Relaxed point defects in YGa2 (P6/mmm)

Each is one defect in a periodic cell, named by the atoms that it adds and removes. Nearby atoms may have rearranged, and its site needn't be the most stable one. Unless it was free, the lattice is the bulk crystal's, which may come from another functional.

Cd in place of one Y atom (CdGa32Y15), relaxed in r2SCAN:
48
Lattice="-6.2637 3.6163 -8.2704 2.0879 -10.849 0 4.1758 -21.698 16.5408" pbc="T T T"
Ga -4.175 -2.41 -6.239
Ga -4.173 -4.811 -6.119
Y -2.088 -3.616 -4.135
Y -4.176 0 -4.135
Ga -2.096 -1.213 -2.151
Ga 0.006 -9.647 -2.078
Ga -2.078 -8.444 -2.068
Ga -2.089 -6.03 -2.065
Ga -4.178 -4.825 -2.065
Ga -2.088 -13.261 -2.032
Y -2.112 -10.852 0
Y -0.009 -7.21 0
Y -2.098 -3.634 0
Cd 0 0 0
Ga -2.088 -13.261 2.032
Ga -0.001 -4.822 2.032
Ga -0.001 -16.879 2.065
Ga -2.09 -15.674 2.065
Ga 0.006 -9.647 2.078
Ga -2.078 -8.444 2.068
Ga 2.086 -13.27 2.151
Ga -0.008 -12.062 2.151
Y 0 -14.465 4.135
Y -2.088 -10.849 4.135
Y 2.088 -10.849 4.143
Y 0 -7.233 4.135
Ga 0.008 -16.869 6.119
Ga -2.086 -15.66 6.119
Ga 0.001 -24.108 6.239
Ga 2.078 -20.487 6.202
Ga -0.006 -19.284 6.192
Ga 2.088 -15.669 6.239
Ga 2.09 -13.257 6.206
Ga 0.001 -12.051 6.206
Y 0.009 -21.721 8.27
Y 2.112 -18.078 8.27
Y 0.01 -14.447 8.27
Y 2.088 -10.849 8.27
Ga 4.178 -24.106 10.335
Ga 2.089 -22.9 10.335
Ga 2.078 -20.487 10.339
Ga -0.006 -19.284 10.349
Ga 2.088 -15.669 10.302
Ga 2.096 -27.718 10.422
Y 4.176 -21.698 12.398
Y 2.088 -18.082 12.406
Ga 4.173 -24.119 14.389
Ga 4.175 -26.52 14.509
